Relaxed structures: I41/a SrWO4(001) on Cmc21 SrBi2Ta2O9(100)

1 cell of SrWO4(001) on 1 of SrBi2Ta2O9(100), with [010] along [001]; the film is strained by +2.4% and +2.1% in the plane and −2.4% along its normal. The learned potential PET-MAD placed the film on the substrate, for up to three pairs of terminations. DFT then relaxed up to 6 Å on each side of the interface, with the rest of the substrate held and the rest of the film rigid, and the same atoms of each slab alone.

The interface (8 Bi, 64 O, 11 Sr, 8 Ta and 7 W atoms), relaxed in r2SCAN+rVV10:
98
Lattice="5.518 0 0 0 5.5331 0 0 0 60.48" pbc="T T F"
O 1.394 0.342 7.558
O 4.155 5.213 7.558
Bi 5.297 0.95 8.667
Bi 2.537 4.596 8.655
O 2.872 0.779 9.968
O 0.115 4.758 9.968
O 4.294 2.709 11.707
O 1.533 2.82 11.713
Ta 2.834 1.353 11.769
Ta 0.074 4.178 11.768
O 1.445 0.042 12.228
O 4.205 5.49 12.229
Sr 0.034 1.392 13.845
O 2.891 1.611 13.845
O 0.132 3.922 13.845
Sr 2.792 4.141 13.845
O 1.41 0.084 15.558
O 4.169 5.449 15.558
Ta 2.833 1.373 15.947
O 4.364 2.648 15.946
O 1.605 2.885 15.946
Ta 0.073 4.16 15.947
O 2.911 1.032 17.795
O 0.152 4.501 17.795
Bi 5.305 1.216 18.79
Bi 2.546 4.317 18.79
O 4.055 2.712 20.001
O 1.296 2.821 20.001
O 1.296 0.055 20.066
O 4.055 5.478 20.066
Bi 2.546 1.55 21.278
Bi 5.305 3.983 21.278
O 0.152 1.734 22.273
O 2.911 3.799 22.273
O 1.605 0.118 24.122
Ta 0.073 1.393 24.121
Ta 2.833 4.14 24.121
O 4.364 5.415 24.122
O 4.169 2.682 24.51
O 1.41 2.851 24.51
O 0.132 1.156 26.223
Sr 2.792 1.375 26.223
Sr 0.034 4.158 26.223
O 2.891 4.378 26.223
O 4.201 2.731 27.838
O 1.435 2.806 27.831
Ta 0.099 1.424 28.309
Ta 2.854 4.123 28.293
O 1.524 0.04 28.376
O 4.277 5.504 28.376
O 0.038 1.992 30.114
O 2.795 3.486 30.069
Bi 3.34 1.749 31.289
Bi 0.554 3.749 31.516
O 4.228 3.274 32.392
O 1.628 2.226 32.457
O 4.4 0.981 33.672
O 0.93 4.553 33.709
Sr 2.788 2.901 34.582
W 5.476 0.098 34.749
O 1.21 1.077 35.599
O 4.323 4.665 35.737
O 4.265 1.995 36.478
O 1.284 3.735 36.519
W 5.51 2.883 37.439
Sr 2.739 0.123 37.505
O 0.783 1.634 38.445
O 4.707 4.104 38.468
O 3.573 1.634 39.391
O 1.918 4.122 39.391
Sr 5.505 0.11 40.381
W 2.745 2.877 40.379
O 1.506 2.046 41.371
O 3.989 3.703 41.368
O 3.99 0.935 42.283
O 1.506 4.813 42.282
W 2.746 0.11 43.273
Sr 5.506 2.877 43.271
O 1.919 1.356 44.261
O 3.573 4.401 44.263
O 4.677 1.356 45.17
O 0.814 4.401 45.17
W 5.504 0.111 46.159
Sr 2.746 2.876 46.161
O 1.23 0.936 47.147
O 4.264 4.813 47.151
O 4.237 2.081 48.092
O 1.255 3.668 48.091
Sr 2.747 0.109 49.078
W 5.505 2.876 49.07
O 0.805 1.604 50.03
O 4.686 4.147 50.031
O 3.628 1.565 51.001
O 1.86 4.182 50.993
Sr 5.504 0.108 51.927
W 2.742 2.874 51.899
O 1.562 2.01 52.886
O 3.913 3.744 52.89

The strained slab of I41/a SrWO4(001) alone (28 O, 7 Sr and 7 W atoms), relaxed in r2SCAN+rVV10:
42
Lattice="5.518 0 0 0 5.5331 0 0 0 33.6" pbc="T T F"
O 4.656 1.252 7.187
O 0.847 4.448 7.187
Sr 2.751 2.849 8.149
W 5.51 0.083 8.192
O 1.296 0.972 9.098
O 4.206 4.727 9.096
O 4.245 2.025 10.033
O 1.259 3.673 10.032
Sr 2.752 0.083 11.007
W 5.511 2.849 11.001
O 0.788 1.586 11.986
O 4.717 4.113 11.985
O 3.581 1.605 12.919
O 1.926 4.093 12.92
Sr 5.513 0.081 13.91
W 2.753 2.849 13.908
O 1.513 2.018 14.9
O 3.997 3.674 14.897
O 3.998 0.906 15.812
O 1.514 4.784 15.811
W 2.754 0.082 16.802
Sr 5.514 2.848 16.8
O 1.927 1.327 17.79
O 3.581 4.372 17.792
O 4.685 1.327 18.699
O 0.822 4.372 18.699
W 5.512 0.082 19.688
Sr 2.754 2.848 19.689
O 1.238 0.907 20.676
O 4.272 4.784 20.679
O 4.245 2.053 21.621
O 1.263 3.639 21.62
Sr 2.755 0.081 22.606
W 5.513 2.847 22.599
O 0.813 1.575 23.559
O 4.694 4.118 23.56
O 3.636 1.537 24.53
O 1.868 4.153 24.522
W 2.75 2.845 25.427
Sr 5.512 0.079 25.456
O 1.569 1.981 26.415
O 3.921 3.715 26.418
